Relaxed crystal structures

Ac2O3 (P-3m1), no spin, relaxed in r2SCAN:
{"group": "P-3m1", "cell": {"a": 4.095, "c": 6.316}, "sites": [["Ac", "2d", "1/3", "2/3", 0.2454], ["O", "2d", "1/3", "2/3", 0.6445], ["O", "1a", 0, 0, 0]]}

Nd2O3 (P-3m1), no spin, relaxed in r2SCAN:
{"group": "P-3m1", "cell": {"a": 3.85, "c": 6.031}, "sites": [["Nd", "2d", "1/3", "2/3", 0.2478], ["O", "2d", "1/3", "2/3", 0.6454], ["O", "1a", 0, 0, 0]]}
